Relaxed structures: amorphous La63Y37 oxide

A learned potential made each cell by melting and quenching, and DFT then relaxed it at 0 K.

A cell of the glass, with its volume free (La25O60Y15), relaxed in r2SCAN+rVV10:
100
Lattice="11.9663 0 0 0 11.9663 0 0 0 11.9663" pbc="T T T"
La 2.496 9.253 0.064
O 2.155 2.432 0.291
La 7.783 4.437 0.485
O 1.347 6.955 0.656
O 9.47 0.696 0.832
O 4.018 4.707 0.83
La 5.897 10.383 0.902
Y 4.446 2.453 1.194
O 4.503 8.518 1.222
O 9.683 8.537 1.208
La 10.653 10.798 1.326
La 1.916 0.372 1.406
O 4.355 0.064 1.619
Y 10.599 2.442 1.56
O 6.835 6.377 1.577
O 0.97 10.054 1.623
O 6.416 2.992 1.757
La 1.792 4.717 1.794
O 9.112 3.786 2.396
O 11.854 0.752 2.49
La 11.791 7.965 2.525
Y 8.186 7.693 2.73
O 7.067 9.662 2.941
O 11.927 3.492 3.011
O 2.911 2.036 3.112
O 0.58 6.047 3.305
La 5.077 6.155 3.36
Y 7.443 2.938 3.624
O 9.94 6.859 3.552
O 10.201 10.1 3.618
O 3.089 5.096 3.8
La 4.104 0.073 4.122
Y 10.654 4.968 4.131
Y 0.902 1.969 4.188
La 8.177 11.101 4.198
O 6.731 0.973 4.337
O 5.996 4.321 4.464
O 7.03 6.932 4.544
O 0.999 8.597 4.738
O 1.871 11.831 4.943
Y 1.807 6.585 5.057
La 11.828 10.691 5.113
O 8.969 3.738 5.258
O 4.419 10.203 5.344
O 4.012 7.166 5.476
La 4.039 3.556 5.7
O 11.389 1.077 5.76
O 1.644 3.153 5.94
La 6.021 8.564 5.868
O 11.677 5.73 6.009
O 4.017 1.306 6.14
Y 7.312 4.945 6.216
O 7.373 10.549 6.195
La 2.652 9.507 6.736
La 6.268 0.68 6.786
O 6.223 3.142 6.973
La 9.888 2.362 7.072
La 1.735 1.092 7.183
O 6.25 6.481 7.414
O 1.868 7.099 7.359
La 11.039 7.651 7.426
O 0 9.877 7.356
La 1.039 4.675 7.711
O 3.497 4.578 7.772
Y 4.042 6.692 7.914
O 4.601 8.849 7.869
O 8.265 1.212 8.207
O 8.528 4.543 8.219
O 2.413 11.226 8.373
O 11.404 3.24 8.54
O 9.018 7.954 8.566
O 5.528 0.225 8.871
O 2.481 2.067 9.148
O 11.446 6.214 9.137
Y 7.542 6.339 9.191
La 6.721 2.807 9.325
La 6.108 9.934 9.326
O 11.376 0.726 9.447
Y 0.376 10.7 9.517
Y 3.665 0.333 10.048
Y 10.17 4.477 9.962
O 3.447 6.56 10.104
La 3.62 3.987 10.223
O 1.4 4.467 10.205
O 1.177 8.8 10.229
La 9.205 0.456 10.438
O 6.144 4.915 10.377
Y 0.688 2.288 10.473
Y 1.226 6.661 10.453
O 6.66 7.942 10.517
O 8.51 2.907 10.705
La 9.106 8.529 10.935
O 4.489 10.364 10.94
O 10.536 10.408 10.894
O 4.85 2.095 11.003
O 8.943 5.985 10.977
O 7.612 10.596 11.077
O 1.718 11.676 11.156
O 11.136 3.345 11.677
La 5.113 6.738 11.803

A cell of the glass, with its volume free (La25O60Y15), relaxed in r2SCAN+rVV10:
100
Lattice="11.7546 0 0 0 11.7546 0 0 0 11.7546" pbc="T T T"
O 1.381 4.307 0.582
La 3.071 6.101 0.629
Y 2.235 11.73 0.609
La 7.859 3.445 0.693
O 6.382 5.274 0.827
O 10.099 6.187 0.786
Y 8.283 10.539 1.03
La 6.576 7.661 1.092
Y 10.989 4.372 1.348
O 4.26 8.277 1.28
O 0.646 1.351 1.432
O 4.04 2.629 1.388
La 11.224 8.308 1.449
Y 5.321 0.798 1.549
O 8.804 8.617 1.831
O 9.778 0.174 1.947
O 1.521 7.337 1.934
O 0.957 10.278 1.914
La 2.042 3.035 2.536
O 6.874 11.305 2.507
O 6.615 2.388 2.554
O 9.459 3.199 2.558
O 3.419 11.745 2.578
O 3.209 5.215 3.046
La 2.822 9.227 2.97
O 0.241 4.454 3.219
La 5.25 4.029 3.308
La 11.732 0.092 3.412
O 6.424 8.093 3.399
La 8.355 1.323 3.586
Y 1.288 6.292 3.912
O 11.273 8 3.992
La 8.819 7.747 4.174
Y 6.479 10.195 4.32
O 1.273 1.864 4.56
O 2.676 7.779 4.821
La 3.418 0.506 4.93
O 8.575 10.007 4.894
O 6.275 5.045 5.042
O 4.4 10.021 4.963
O 4.064 2.805 5.067
La 10.598 3.727 5.084
La 5.153 6.996 5.093
O 1.35 10.688 5.119
O 10.122 1.066 5.189
O 9.675 5.857 5.297
O 6.674 0.471 5.388
O 0.959 5.053 5.707
O 7.163 7.728 6.108
La 11.581 8.95 6.178
Y 2.174 3.324 6.345
O 8.398 3.298 6.499
Y 8.485 11.559 6.559
La 3.088 9.157 6.8
La 0.253 0.645 6.949
La 8.019 5.574 6.922
O 2.578 1.16 7.043
La 6.093 2.604 7.023
O 10.44 10.695 7.072
O 11.742 2.928 7.255
O 4.597 7.458 7.306
Y 0.285 5.797 7.668
O 1.864 7.399 7.771
O 5.814 4.675 8.105
O 10.944 7.904 8.135
O 1.321 10.169 8.066
O 7.79 1.286 8.195
O 2.244 4.478 8.186
O 10.055 5.009 8.253
La 6.505 8.47 8.363
O 7.925 10.313 8.357
La 9.489 2.821 8.753
Y 3.551 6.162 8.798
O 4.652 10.101 8.861
O 4.947 1.575 8.965
La 2.99 0.047 9.111
O 7.845 6.765 9.125
La 10.068 10.303 9.331
O 11.169 0.762 9.483
Y 1.071 8.449 9.649
La 6.613 0.062 9.873
O 0.454 5.908 9.916
La 1.063 3.619 10.139
Y 6.336 5.375 10.104
La 9.904 6.431 10.163
O 8.124 4.132 10.263
O 5.442 7.365 10.324
O 4.031 4.705 10.542
O 2.823 7.487 10.474
O 2.34 1.698 10.686
O 2.143 10.183 10.813
Y 4.375 2.59 10.89
O 10.914 8.73 10.893
Y 4.27 9.232 10.982
O 8.932 11.63 10.989
O 10.524 3.104 11.269
O 6.612 9.723 11.525
O 4.351 11.662 11.495
O 6.417 1.809 11.567
Y 10.711 1.028 11.714

A cell of the glass, with its volume free (La26O60Y14), relaxed in r2SCAN+rVV10:
100
Lattice="11.8787 0 0 0 11.8787 0 0 0 11.8787" pbc="T T T"
Y 3.646 0.359 0.248
O 5.849 7.006 0.285
La 7.06 2.381 0.439
La 10.412 4.963 0.437
Y 1.542 3.209 0.535
Y 4.797 8.842 0.922
Y 1.71 6.966 0.964
La 8.678 10.967 0.997
La 4.78 5.111 1.541
O 1.683 0.972 1.642
O 6.77 9.751 1.631
O 10.861 11.369 1.613
La 7.787 7.497 1.68
O 11.423 3.25 1.852
O 0.732 8.8 1.865
O 4.571 0.935 2.159
O 0.288 5.79 2.211
O 7.711 0.822 2.328
O 2.872 3.62 2.351
O 6.746 3.886 2.464
Y 11.493 1.238 2.614
O 3.127 6.664 2.621
O 9.389 5.968 2.681
O 9.356 8.955 2.732
O 3.97 9.727 2.805
O 5.849 6.962 3.029
Y 11.114 7.586 3.067
Y 2.911 1.699 3.427
La 5.837 11.373 3.441
La 1.521 10.289 3.538
Y 7.846 2.551 3.757
Y 10.607 4.381 3.801
O 9.967 2.117 4.018
La 1.906 5.077 3.993
Y 4.09 7.899 4.211
O 0.817 0.622 4.382
O 11.757 9.098 4.633
La 7.131 6.056 4.706
O 11.54 6.291 4.842
O 4.103 0.49 4.908
La 9.382 9.586 5.001
O 6.801 1.518 5.232
O 2.981 3.226 5.188
O 0.104 3.54 5.279
O 8.875 4.452 5.324
O 2.681 9.366 5.341
O 7.157 10.456 5.421
O 2.838 6.508 5.544
O 5.553 7.603 5.822
Y 10.993 1.535 5.943
O 5.957 4.512 5.91
O 8.441 7.682 5.979
La 4.862 2.393 6.242
O 9.964 11.479 6.226
La 1.168 7.965 6.57
La 3.333 11.161 6.721
Y 7.821 0.29 6.764
La 10.189 6.119 6.762
La 1.528 3.485 7.102
Y 6.692 8.905 7.194
La 4.512 6.121 7.397
La 7.717 3.713 7.481
O 9.262 1.928 7.552
O 0.315 5.619 7.828
O 10.854 8.433 7.768
O 3.166 1.495 7.883
O 0.174 1.773 7.897
O 5.053 10.311 8.034
O 6.357 1.477 8.098
O 1.536 10.594 8.133
O 8.097 10.482 8.251
O 2.633 7.478 8.403
O 3.09 4.483 8.492
La 10.564 10.651 8.465
O 8.822 5.492 8.597
O 5.908 4.488 8.658
O 5.939 7.502 8.746
Y 1.561 0.687 9.345
La 4.474 2.976 9.741
La 3.408 9.301 9.659
La 1.601 5.778 9.771
La 6.444 11.536 9.795
La 10.209 2.204 9.897
La 10.13 7.472 9.914
O 11.441 0.247 10.227
La 6.825 5.912 10.304
O 10.248 9.587 10.672
O 11.848 3.724 10.805
O 2.609 1.976 10.913
O 2.199 11.044 10.88
O 8.252 0.556 11.094
O 5.37 1.272 11.077
O 11.853 6.812 11.241
O 8.866 3.502 11.313
O 4.889 10.4 11.261
O 5.663 4.132 11.487
O 8.767 6.69 11.578
O 2.988 8.19 11.588
O 2.575 5.085 11.829
La 0.247 10.336 11.865

A cell of the glass, with its volume free (La25O60Y15), relaxed in r2SCAN+rVV10:
100
Lattice="11.7641 0 0 0 11.7641 0 0 0 11.7641" pbc="T T T"
O 6.741 9.639 0.104
O 10.341 1.34 0.246
O 1.761 7.243 0.444
La 0.18 3.088 0.554
O 4.399 5.041 0.671
Y 5.974 0.101 0.834
O 3.935 10.793 1.231
O 8.612 6.855 1.495
Y 2.754 0.971 1.628
La 2.134 9.208 1.683
O 6.471 2.17 1.812
La 0.101 6.183 1.78
O 11.528 8.584 1.814
La 10.45 10.855 1.785
La 8.818 2.388 1.918
O 10.128 4.352 1.863
La 7.09 8.502 2.149
O 1.02 11.342 2.302
O 1.335 2.557 2.58
Y 4.318 5.825 2.576
O 6.549 10.973 2.823
O 4.022 8.042 3.046
O 2.059 5.767 3.089
O 6.485 6.23 3.13
O 8.98 9.363 3.082
O 9.694 0.779 3.303
Y 8.729 5.548 3.296
O 4.057 0.953 3.456
O 10.747 6.415 3.837
O 8.018 3.518 3.911
La 4.626 10.444 3.904
La 5.711 2.467 4.062
O 4.192 4.293 4.144
Y 10.929 8.61 4.118
O 1.37 8.982 4.194
La 1.86 3.711 4.447
La 0.28 0.362 4.512
Y 2.518 7.306 4.595
La 8.124 10.877 4.759
O 6.349 8.98 5.038
O 10.434 10.53 4.996
La 6.224 6.552 5.407
O 7.147 1.238 5.642
O 8.528 6.042 5.571
O 11.304 3.655 5.738
O 1.807 1.671 5.801
La 8.942 2.75 5.947
Y 10.937 5.794 5.95
O 1.438 6.021 6.037
O 4.828 11.132 6.183
O 3.938 7.514 6.283
O 10.923 8.029 6.287
O 10.491 1.117 6.417
O 0.973 10.776 6.536
O 5.535 4.713 6.697
Y 2.86 0.082 7.108
Y 5.224 9.158 7.157
O 8.392 10.171 7.23
Y 10.531 10.817 7.243
Y 0.337 2.282 7.445
La 1.326 8.571 7.419
La 3.356 5.391 7.499
La 8.974 7.767 7.698
La 6.415 0.587 7.861
O 6.538 7.284 7.945
O 10.041 5.713 8.037
O 1.844 3.773 8.062
O 3.226 9.814 8.117
O 7.822 2.639 8.228
O 4.366 1.041 8.533
La 6.733 4.764 8.539
O 1.527 0.877 8.713
O 11.297 9.287 8.763
O 1.918 6.715 9.039
O 9.855 0.179 9.126
O 5.992 10.023 9.062
La 0.161 5.063 9.314
O 11.132 2.841 9.519
O 4.487 4.452 9.5
La 2.963 2.474 9.892
Y 9.09 2.074 10.052
O 8.683 7.894 10.078
La 8.353 10.423 10.141
Y 6.356 7.929 10.194
La 3.795 10.264 10.339
La 0.129 0.041 10.404
O 6.72 5.844 10.658
O 4.266 8.06 10.684
O 7.365 0.709 10.846
Y 3.132 6.141 10.941
La 11.562 8.345 10.896
O 1.695 4.343 11.059
O 1.565 9.986 11.101
O 10.983 6.016 11.251
O 8.256 3.654 11.386
Y 8.811 5.856 11.43
O 10.262 10.197 11.426
O 1.577 1.446 11.568
La 5.854 3.511 11.667
O 4.41 1.564 11.755

A cell of the glass, with its volume free (La25O60Y15), relaxed in r2SCAN+rVV10:
100
Lattice="11.7215 0 0 0 11.7215 0 0 0 11.7215" pbc="T T T"
Y 3.98 7.188 0.075
O 3.86 3.223 0.432
O 5.927 0.167 0.741
Y 1.885 4.106 0.824
La 7.334 6.188 0.769
O 4.745 9.077 0.932
La 0.19 0.794 1.03
O 6.909 3.587 1.065
O 7.53 8.824 1.094
La 0.255 7.756 1.218
O 2.537 0.544 1.362
O 9.232 5.1 1.613
O 2.475 7.683 1.627
O 0.653 10.128 1.607
O 8.38 1.123 1.655
La 9.278 10.287 1.723
La 2.989 10.051 1.997
O 5.188 6.363 2.05
O 0.828 2.559 2.347
Y 5.083 4.106 2.295
O 0.257 5.889 2.542
Y 8.407 3.253 2.79
O 2.81 4.35 2.806
Y 6.484 0.364 2.861
O 10.402 8.468 2.949
O 5.059 2.026 3.074
La 6.173 8.593 3.099
O 10.607 0.006 3.234
O 4.874 10.597 3.42
La 2.819 1.716 3.548
Y 9.877 6.297 3.481
La 2.992 6.603 3.703
Y 0.604 4.134 3.831
O 6.841 4.277 3.837
Y 0.162 10.016 3.831
O 7.868 10.44 3.836
O 7.892 7.194 4.08
O 10.12 4.143 4.25
O 1.831 11.448 4.319
O 7.556 1.689 4.4
O 1.874 8.66 4.369
O 4.746 7.778 4.87
O 4.472 4.523 5.005
La 9.166 0.331 5.186
Y 5.704 2.62 5.199
O 1.417 5.648 5.31
O 1.442 2.781 5.414
La 6.355 5.964 5.53
La 3.716 10.289 5.475
O 4.06 1.127 5.66
O 10.386 6.829 5.713
La 8.98 8.607 5.847
O 10.891 10.266 5.797
La 0.663 0.757 6.168
La 0.882 7.799 6.466
La 10.459 4.545 6.64
La 2.972 4.439 6.734
O 7.003 7.989 6.909
O 8.257 4.811 7.102
O 10.603 2.05 7.182
O 8.244 0.073 7.328
O 2.451 9.359 7.274
O 5.786 2.708 7.361
O 5.066 10.486 7.369
O 2.382 6.466 7.711
O 5.132 5.723 7.855
O 1.849 0.487 7.986
La 4.273 0.965 8.128
La 4.255 8 8.116
Y 7.048 10.049 8.147
La 7.896 2.636 8.189
O 9.102 9.116 8.335
O 2.917 3.101 8.777
O 11.473 4.675 8.811
O 0.254 8.218 8.81
La 7.222 6.364 8.859
La 0.687 2.386 9.235
La 1.762 10.239 9.446
La 9.759 11.501 9.418
Y 1.331 6.383 9.612
O 6.073 8.653 9.59
O 7.543 4.1 9.872
La 4.795 4.123 9.994
Y 10.13 8.138 9.966
O 5.568 1.906 10.13
O 2.864 8.134 10.1
O 7.576 11.258 10.141
O 9.292 1.951 10.217
O 3.687 11.312 10.182
O 0.256 0.314 10.345
O 8.727 6.572 10.604
La 10.025 4.511 10.934
O 5.699 6.122 10.857
O 2.712 5.474 11.054
O 11.407 6.507 11.09
O 10.194 9.829 11.266
Y 6.237 9.929 11.342
O 0.279 3.125 11.387
Y 7.412 1.755 11.451
Y 4.147 1.084 11.673
